Relaxed structures from a DFT study of randomly placed Al vacancies in Pd2Al3 (P-3m1); 6.0 per 100 lattice sites, or 10% of the Al sites

They can include metastable forms, forms that only their symmetry keeps from distorting, and reference structures, such as a clean host or a free molecule. Many lattices were held, and may come from another functional. Learned potentials proposed many of the starting structures, and made any amorphous part.

A periodic cell (108 Al and 80 Pd atoms), relaxed in PBEsol with the lattice free:
188
Lattice="-6.2447 10.814 5.1598 12.4908 7.2043 0.0122 -2.091 3.5923 -15.465" pbc="T T T"
Pd 2.06 6.009 -14.645
Pd 8.301 9.56 -14.646
Al 0.007 4.809 -13.613
Al 6.216 8.339 -13.623
Al -2.079 8.429 -13.629
Al 2.055 8.404 -13.626
Al 8.223 12.043 -13.565
Al 4.196 12.058 -13.604
Al -2.106 6.03 -12.134
Al 2.153 6.006 -12.148
Al -4.163 9.625 -12.126
Al 4.147 9.592 -12.137
Al 8.272 9.584 -12.127
Al -0.013 9.655 -12.113
Al 2.003 13.193 -12.121
Pd -0.016 4.829 -11.113
Pd -2.091 8.446 -11.122
Pd 2.089 8.408 -11.127
Pd 6.191 8.37 -11.103
Pd -4.123 11.996 -11.115
Pd -0.045 12.027 -11.142
Pd 4.102 11.99 -11.115
Pd 8.35 11.973 -11.08
Pd -2.045 15.564 -11.123
Pd 2.031 15.566 -11.112
Pd 6.211 15.635 -11.117
Pd 4.163 19.192 -11.091
Al 6.211 10.81 -10.362
Al 8.288 14.397 -10.382
Al -2.085 3.601 -10.315
Al -0.002 7.247 -10.301
Al -6.223 10.793 -10.298
Al 2.044 10.809 -10.296
Al -8.324 14.391 -10.273
Al 4.145 14.375 -10.342
Al 2.047 17.968 -10.292
Al -4.092 14.403 -10.15
Al -2.083 17.955 -10.24
Pd -2.081 6.011 -9.486
Pd 2.112 6.07 -9.496
Pd -4.14 9.606 -9.489
Pd 4.134 9.553 -9.54
Pd 8.319 9.595 -9.474
Pd -0.065 9.655 -9.489
Pd -2.037 13.142 -9.513
Pd -6.228 13.188 -9.475
Pd 2.028 13.211 -9.482
Pd 6.212 13.192 -9.495
Pd 0.001 16.763 -9.474
Pd 4.154 16.794 -9.481
Al 0.038 4.811 -8.475
Al -2.091 8.442 -8.48
Al 2.097 8.467 -8.464
Al 4.121 11.897 -8.462
Al -4.05 11.99 -8.487
Al -0.042 12.03 -8.482
Al 8.306 12.014 -8.468
Al 2.035 15.582 -8.473
Al 6.271 15.598 -8.485
Al 4.156 19.214 -8.455
Al 6.143 8.418 -8.436
Al 0.139 2.296 -7.012
Al -2.07 6.005 -6.982
Al 2.094 6.029 -6.989
Al 6.28 5.985 -6.971
Al -4.175 9.624 -6.976
Al -0.005 9.625 -6.978
Al 8.338 9.561 -6.972
Al -6.218 13.201 -6.971
Al 2.076 13.184 -6.977
Al 6.21 13.188 -6.992
Al -2.084 13.392 -7.028
Al -0.073 16.78 -6.978
Al 4.149 16.8 -6.977
Pd 0.016 4.787 -5.964
Pd 4.174 4.802 -5.951
Pd -2.081 8.402 -5.954
Pd 2.057 8.399 -5.952
Pd -4.149 12.034 -5.965
Pd -0.032 12.023 -5.956
Pd 4.153 12.007 -5.96
Pd 8.339 12 -5.966
Pd 2.092 15.6 -5.954
Pd 6.22 15.606 -5.965
Pd 6.312 8.342 -5.937
Pd 10.438 8.375 -5.946
Pd -2.092 15.698 -5.909
Pd 4.153 19.212 -5.948
Al 2.11 3.555 -5.175
Al 4.176 7.242 -5.168
Al 6.212 10.781 -5.188
Al 0.018 7.204 -5.123
Al -6.219 10.832 -5.081
Al -2.117 10.832 -5.073
Al 2.107 10.817 -5.125
Al 10.421 10.756 -5.087
Al 4.155 14.348 -5.076
Al -4.162 14.433 -5.093
Al -0.029 14.431 -5.13
Al 8.319 14.403 -5.126
Al 2.054 18.008 -5.134
Al 8.396 7.175 -5.013
Pd 0.043 2.402 -4.358
Pd -4.177 9.568 -4.355
Pd -0.008 9.621 -4.381
Pd 4.172 9.6 -4.363
Pd 8.302 9.62 -4.357
Pd -2.078 13.239 -4.353
Pd 6.276 13.192 -4.351
Pd -2.075 5.997 -4.346
Pd 2.108 5.98 -4.348
Pd 6.241 5.972 -4.328
Pd -6.276 13.245 -4.347
Pd 2.022 13.225 -4.348
Pd -0.033 16.835 -4.322
Pd 4.156 16.803 -4.337
Al 4.174 4.729 -3.322
Al 0.011 4.782 -3.314
Al 6.242 8.421 -3.308
Al -2.034 8.469 -3.286
Al 2.047 8.454 -3.299
Al -0.021 11.965 -3.29
Al 8.325 11.99 -3.302
Al -2.087 15.634 -3.315
Al 2.054 15.601 -3.312
Al 6.246 15.584 -3.31
Al 4.179 19.212 -3.289
Al -0.064 2.326 -1.858
Al 8.426 9.553 -1.871
Al 4.157 9.751 -1.875
Al -2.155 13.152 -1.857
Al 2.097 6.021 -1.841
Al 6.246 6.002 -1.831
Al -2.087 6.074 -1.831
Al -4.199 9.658 -1.842
Al 2.075 13.168 -1.842
Al 6.171 13.19 -1.848
Al 4.155 16.778 -1.808
Pd -0.007 4.819 -0.809
Pd 4.174 4.795 -0.809
Pd 2.121 8.416 -0.815
Pd 6.219 8.431 -0.804
Pd -2.124 8.486 -0.806
Pd -0.103 11.981 -0.82
Pd 8.344 12.04 -0.8
Pd 4.137 12.091 -0.759
Pd 2.097 15.57 -0.808
Pd 6.218 15.581 -0.814
Pd 10.42 8.391 -0.703
Pd -4.094 11.937 -0.733
Al -0.012 7.281 -0.118
Al 2.03 10.826 -0.133
Al -0.001 14.358 -0.052
Al -2.081 3.61 -0.006
Al 2.087 3.598 -0.032
Al -4.16 7.243 -0.021
Al 4.158 7.216 -0.012
Al 8.315 7.214 0.023
Al 6.219 10.859 -0.038
Al 6.223 17.99 0.12
Pd 8.297 9.64 0.741
Pd 0.012 2.413 0.815
Pd -2.075 6.02 0.811
Pd 2.067 6.019 0.808
Pd 6.245 5.999 0.801
Pd -0.024 9.644 0.816
Pd 4.14 9.627 0.817
Pd 2.102 13.217 0.825
Pd 6.214 13.254 0.822
Pd 4.18 16.646 0.787
Pd -4.124 9.624 0.852
Pd -2.071 13.147 0.855
Al -2.058 8.431 1.822
Al 2.027 8.442 1.808
Al 0.04 12.005 1.813
Al 4.152 12.032 1.825
Al 2.11 15.565 1.832
Al 6.269 15.616 1.846
Al -4.148 11.999 1.862
Al 8.297 11.976 1.855
Al 0.001 9.609 3.344
Al 2.08 13.179 3.349
Al 6.202 13.194 3.333
Al 4.166 16.908 3.275
Al -4.115 9.588 3.357
Al -2.024 13.154 3.364
Pd 2.077 15.614 4.35
Pd -4.128 11.983 4.381

A periodic cell (108 Al and 80 Pd atoms), relaxed in PBEsol with the lattice free:
188
Lattice="4.1883 -7.2405 10.2764 -12.5196 -7.226 -0.0083 6.2574 -10.8465 -10.256" pbc="T T T"
Pd -2.118 -15.631 -9.478
Pd 4.19 -12.018 -9.5
Al 4.233 -9.605 -8.464
Al -4.138 -16.809 -8.412
Al -2.067 -13.265 -8.422
Al 2.02 -13.225 -8.388
Al -4.212 -19.285 -6.967
Al 2.215 -15.72 -7.008
Al 4.183 -12.052 -6.98
Al -6.238 -15.619 -6.948
Pd -2.088 -13.261 -5.951
Pd -4.212 -16.874 -5.921
Pd 0.064 -16.884 -5.95
Pd 2.279 -13.356 -5.908
Pd 6.187 -13.283 -5.938
Pd -6.245 -13.215 -5.924
Pd -0.009 -9.615 -5.918
Pd 4.183 -9.624 -5.95
Al -2.077 -18.038 -5.278
Al 0.054 -14.44 -5.336
Al 2.063 -10.913 -5.273
Al -4.134 -14.46 -5.182
Al -2.067 -10.887 -5.219
Al -8.329 -14.433 -5.12
Al 6.255 -10.861 -5.144
Al -0.001 -7.246 -5.125
Al 2.134 -18.052 -5.044
Pd -0.003 -19.284 -4.354
Pd -2.037 -15.661 -4.36
Pd -4.164 -19.288 -4.342
Pd -6.258 -15.66 -4.31
Pd 2.088 -15.632 -4.329
Pd 6.258 -15.63 -4.325
Pd 0.019 -12.089 -4.35
Pd -8.322 -12.024 -4.307
Pd -4.193 -12.039 -4.311
Pd 4.18 -12.049 -4.304
Pd 2.108 -8.455 -4.332
Pd -2.097 -8.449 -4.313
Al -2.083 -20.496 -3.349
Al -4.138 -16.868 -3.326
Al 0.043 -16.856 -3.337
Al -2.09 -13.257 -3.339
Al 2.12 -13.276 -3.318
Al 6.236 -13.273 -3.317
Al -6.255 -13.217 -3.302
Al -4.214 -9.66 -3.32
Al 0.007 -9.678 -3.32
Al 4.175 -9.668 -3.308
Al -8.344 -9.642 -3.297
Al -2.1 -6.037 -3.288
Al 2.113 -6.017 -3.301
Al 2.175 -15.719 -1.857
Al -2.044 -22.879 -1.827
Al -4.141 -19.309 -1.827
Al 0 -19.311 -1.834
Al 4.168 -19.302 -1.834
Al -2.062 -15.669 -1.848
Al 6.204 -15.704 -1.844
Al -6.261 -15.649 -1.811
Al 0.018 -12.074 -1.838
Al 4.181 -12.061 -1.809
Al -8.336 -12.037 -1.788
Al -4.17 -12.047 -1.813
Al -6.271 -8.438 -1.815
Al -2.098 -8.435 -1.804
Al 2.089 -8.432 -1.817
Al -0.011 -4.767 -1.848
Pd -2.038 -20.512 -0.823
Pd 2.02 -20.529 -0.788
Pd -4.152 -16.877 -0.811
Pd 0.015 -16.878 -0.822
Pd 8.375 -16.864 -0.806
Pd -2.073 -13.268 -0.811
Pd 2.1 -13.269 -0.788
Pd 6.279 -13.262 -0.794
Pd -6.257 -13.242 -0.763
Pd -8.35 -9.626 -0.778
Pd -4.19 -9.637 -0.792
Pd 0.006 -9.649 -0.807
Pd 4.181 -9.642 -0.783
Pd -6.256 -6.056 -0.793
Pd -2.107 -6.029 -0.784
Pd 2.086 -6.029 -0.788
Pd 0.01 -2.384 -0.796
Pd 4.18 -16.903 -0.744
Al -4.133 -21.695 -0.012
Al -6.246 -18.082 -0.005
Al -2.058 -18.107 -0.026
Al 2.08 -18.139 -0.027
Al 6.275 -18.092 -0.002
Al -4.159 -14.466 0.033
Al 0.015 -14.475 -0.001
Al 4.188 -14.491 0.035
Al 2.09 -10.858 0.014
Al -10.426 -10.812 0.013
Al -2.087 -10.844 0.004
Al -8.357 -7.2 0.008
Al -2.089 -3.627 0.033
Al -6.291 -10.815 0.105
Al -4.179 -7.205 0.101
Al -0.039 -7.218 0.075
Al 4.169 -7.224 0.065
Pd -2.012 -22.85 0.823
Pd -4.157 -19.279 0.814
Pd -0.001 -19.339 0.812
Pd 4.178 -19.329 0.761
Pd -6.249 -15.678 0.822
Pd -2.065 -15.693 0.81
Pd 2.082 -15.704 0.806
Pd 6.29 -15.681 0.8
Pd -8.365 -12.069 0.808
Pd -0.003 -12.052 0.818
Pd 4.183 -12.065 0.822
Pd -4.163 -12.047 0.809
Pd -2.096 -8.474 0.823
Pd 2.083 -8.457 0.816
Pd -10.435 -8.41 0.813
Pd -6.267 -8.413 0.828
Pd -4.223 -4.776 0.764
Pd 0.023 -4.79 0.773
Al -2.06 -20.485 1.827
Al -4.157 -16.88 1.84
Al 0.005 -16.94 1.818
Al -2.078 -13.279 1.84
Al 2.09 -13.283 1.837
Al 6.289 -13.266 1.839
Al 2.074 -6.019 1.847
Al -6.344 -5.938 1.839
Al -0.006 -2.406 1.808
Al 4.187 -16.989 1.867
Al -6.286 -13.247 1.876
Al 4.182 -9.661 1.86
Al -4.158 -9.628 1.852
Al -0.021 -9.627 1.859
Al -4.127 -19.266 3.347
Al 0.011 -19.301 3.326
Al -6.241 -15.694 3.348
Al -2.078 -15.714 3.343
Al 2.074 -15.705 3.321
Al 6.256 -15.688 3.306
Al -4.17 -12.056 3.327
Al 4.172 -12.058 3.34
Al 0.009 -12.042 3.339
Al 2.09 -8.459 3.33
Al -6.256 -8.429 3.287
Al -2.064 -8.252 3.32
Al -0.099 -4.842 3.272
Pd -4.15 -16.892 4.347
Pd -0.008 -16.92 4.333
Pd -6.254 -13.283 4.349
Pd -2.095 -13.255 4.343
Pd 2.09 -13.284 4.337
Pd 6.279 -13.273 4.342
Pd -8.359 -9.612 4.312
Pd -4.148 -9.629 4.345
Pd 2.074 -6.04 4.303
Pd 4.175 -9.66 4.363
Pd 0.007 -9.634 4.363
Pd -2.064 -5.95 4.448
Al -6.275 -10.863 5.073
Al 2.066 -3.637 5.072
Al -4.182 -14.477 5.164
Al -0.015 -14.505 5.152
Al 6.254 -10.845 5.22
Al 0.006 -7.223 5.23
Al 4.165 -7.244 5.183
Al -2.044 -10.813 5.256
Al 2.086 -10.828 5.324
Pd 0 -12.124 5.933
Pd 4.183 -12.119 5.946
Pd -8.363 -12.048 5.907
Pd -4.164 -12.044 5.913
Pd 2.092 -8.393 5.931
Pd -6.249 -15.655 5.972
Pd -2.095 -15.718 5.95
Pd -2.08 -8.425 5.957
Al 2.07 -5.999 6.95
Al -2.138 -13.271 6.994
Al -6.2 -13.212 6.986
Al -4.166 -9.693 6.985
Al -0.012 -12.016 8.415
Al 2.123 -8.487 8.383
Al -6.25 -15.617 8.457
Pd -6.234 -13.177 9.476
Pd 0.028 -9.639 9.489
Al -8.276 -14.424 10.235
Al -2.113 -10.873 10.178

A periodic cell (108 Al and 80 Pd atoms), relaxed in PBEsol with the lattice free:
188
Lattice="4.1761 -7.2323 10.3082 10.4215 -3.6078 -10.2944 10.3927 10.7878 5.1304" pbc="T T T"
Al 12.43 -2.389 -8.433
Pd 12.415 -2.463 -5.967
Pd 8.393 -2.351 -5.962
Pd 14.571 1.133 -5.958
Al 12.378 -0.011 -5.386
Al 14.521 -3.61 -5.184
Al 16.614 -0.051 -5.166
Al 18.725 3.576 -5.159
Al 12.499 -7.19 -5.125
Pd 12.445 2.324 -4.381
Pd 16.639 2.369 -4.356
Pd 18.735 5.99 -4.355
Pd 12.452 -4.803 -4.304
Pd 10.473 -1.344 -4.287
Pd 6.274 -1.186 -4.32
Pd 14.508 -1.219 -4.331
Al 10.369 1.048 -3.373
Al 10.441 -5.991 -3.295
Al 14.54 -6.003 -3.308
Al 8.372 -2.366 -3.326
Al 16.619 -2.418 -3.331
Al 14.547 1.16 -3.341
Al 18.729 1.171 -3.331
Al 16.613 4.814 -3.303
Al 20.807 4.773 -3.323
Al 12.503 2.358 -1.864
Al 8.355 -4.789 -1.815
Al 12.508 -4.703 -1.818
Al 10.546 -1.317 -1.833
Al 14.518 -1.256 -1.836
Al 6.27 -1.22 -1.824
Al 8.353 2.379 -1.83
Al 16.667 2.361 -1.837
Al 18.79 6.058 -1.825
Pd 14.593 1.186 -0.851
Pd 10.415 -6.006 -0.786
Pd 14.602 -5.981 -0.784
Pd 4.169 -2.415 -0.816
Pd 8.362 -2.421 -0.792
Pd 16.668 -2.389 -0.837
Pd 6.247 1.214 -0.794
Pd 10.457 1.165 -0.839
Pd 18.756 1.18 -0.839
Pd 12.497 4.768 -0.836
Pd 16.735 4.792 -0.824
Pd 20.813 4.814 -0.819
Pd 12.534 -2.413 -0.67
Al 14.628 3.605 -0.067
Al 16.716 7.208 -0.075
Al 14.594 -10.815 0.03
Al 12.514 -7.214 -0.029
Al 16.671 -7.203 0.031
Al 6.263 -3.611 0.033
Al 18.747 -3.569 0.039
Al 4.166 -0.002 0.005
Al 8.342 -0.005 0.005
Al 6.242 3.617 0.042
Al 10.436 3.599 -0.025
Al 18.751 3.571 0.035
Al 12.514 7.185 -0.033
Al 20.825 -0.004 0.067
Al 10.459 -3.603 0.172
Al 14.572 -3.556 0.222
Al 12.555 -0.06 0.154
Pd 14.598 -8.388 0.843
Pd 12.517 -4.875 0.815
Pd 8.331 -4.821 0.834
Pd 16.679 -4.799 0.779
Pd 2.085 -1.195 0.803
Pd 6.258 -1.207 0.753
Pd 10.383 -1.183 0.804
Pd 18.721 -1.202 0.809
Pd 14.783 -1.107 0.752
Pd 4.144 2.408 0.811
Pd 8.35 2.396 0.792
Pd 12.519 2.39 0.797
Pd 16.658 2.351 0.781
Pd 20.841 2.396 0.815
Pd 10.433 5.987 0.785
Pd 14.634 5.997 0.78
Pd 18.813 6.028 0.814
Al 20.838 -2.372 1.822
Al 10.425 1.177 1.829
Al 14.639 1.184 1.813
Al 22.927 1.17 1.833
Al 8.339 4.809 1.816
Al 12.52 4.809 1.8
Al 16.705 4.761 1.79
Al 14.559 8.404 1.795
Al 12.571 -9.59 1.869
Al 10.414 -6.039 1.854
Al 14.682 -5.993 1.947
Al 18.678 -5.992 1.874
Al 16.693 -2.458 1.867
Al 4.226 -2.368 1.858
Al 8.26 -2.367 1.894
Al 6.222 1.117 1.86
Al 14.49 -1.317 3.231
Al 12.454 -4.811 3.299
Al 10.482 -1.304 3.283
Al 2.059 -1.225 3.324
Al 18.736 -1.183 3.297
Al 16.745 2.327 3.266
Al 20.769 2.331 3.297
Al 4.106 2.356 3.317
Al 8.302 2.371 3.302
Al 12.509 2.371 3.301
Al 6.212 5.988 3.295
Al 14.6 5.979 3.28
Al 10.406 6.058 3.274
Al 12.422 9.554 3.277
Al 10.486 -8.439 3.354
Al 8.316 -4.863 3.351
Pd 20.827 -2.456 4.339
Pd 4.135 -2.404 4.344
Pd 14.576 1.134 4.323
Pd 6.195 1.195 4.342
Pd 10.404 1.161 4.34
Pd 8.302 4.776 4.321
Pd 12.484 4.782 4.318
Pd 16.661 4.771 4.315
Pd 14.299 -6.302 4.371
Pd 6.201 -6.059 4.353
Pd 10.425 -6.07 4.357
Pd 8.352 -2.478 4.373
Pd 12.498 -2.479 4.4
Pd 16.628 -2.441 4.356
Pd 18.738 1.154 4.392
Pd 22.912 1.161 4.354
Pd 10.396 8.388 4.375
Al 14.593 -3.828 4.92
Al 8.278 -0.061 5.043
Al 8.315 -7.261 5.144
Al 18.693 -3.687 5.066
Al 6.225 -3.617 5.106
Al 12.493 -0.056 5.12
Al 16.652 -0.07 5.139
Al 10.395 3.569 5.103
Al 14.577 3.557 5.085
Al 18.739 3.561 5.144
Al 12.484 7.183 5.143
Al 10.407 -3.666 5.157
Al 20.823 -0.05 5.15
Pd 14.566 -1.287 5.947
Pd 18.739 -1.282 5.906
Pd 8.301 2.365 5.944
Pd 12.498 2.371 5.944
Pd 16.646 2.356 5.934
Pd 10.393 5.965 5.949
Pd 14.57 5.968 5.933
Pd 8.311 -4.851 5.994
Pd 12.476 -4.895 5.992
Pd 4.152 -4.827 5.978
Pd 6.208 -1.222 5.963
Pd 10.402 -1.237 5.955
Pd 20.83 2.364 5.953
Al 6.201 -6.054 6.982
Al 10.426 -6.058 6.991
Al 12.505 -2.484 6.975
Al 16.693 -2.463 6.978
Al 8.299 -2.413 6.986
Al 14.573 1.148 6.954
Al 18.745 1.083 6.995
Al 10.398 1.185 6.962
Al 16.633 4.747 6.973
Al 12.486 4.776 6.967
Al 4.174 -4.784 8.499
Al 8.326 -4.824 8.492
Al 6.24 -1.176 8.477
Al 10.429 -1.226 8.463
Al 14.6 -1.221 8.464
Al 8.3 2.401 8.473
Al 12.526 2.4 8.474
Al 16.658 2.352 8.461
Al 10.411 5.987 8.485
Al 14.555 5.969 8.466
Pd 14.589 1.186 9.449
Pd 6.244 -6.015 9.514
Pd 8.334 -2.4 9.502
Pd 12.51 -2.418 9.492
Pd 10.428 1.19 9.464
Pd 18.767 1.154 9.475
Pd 12.509 4.785 9.471
Al 12.543 0.014 10.376
Pd 10.417 -1.186 11.096
Pd 12.505 2.428 11.095
Pd 16.643 2.362 11.105
Al 12.562 2.329 13.582
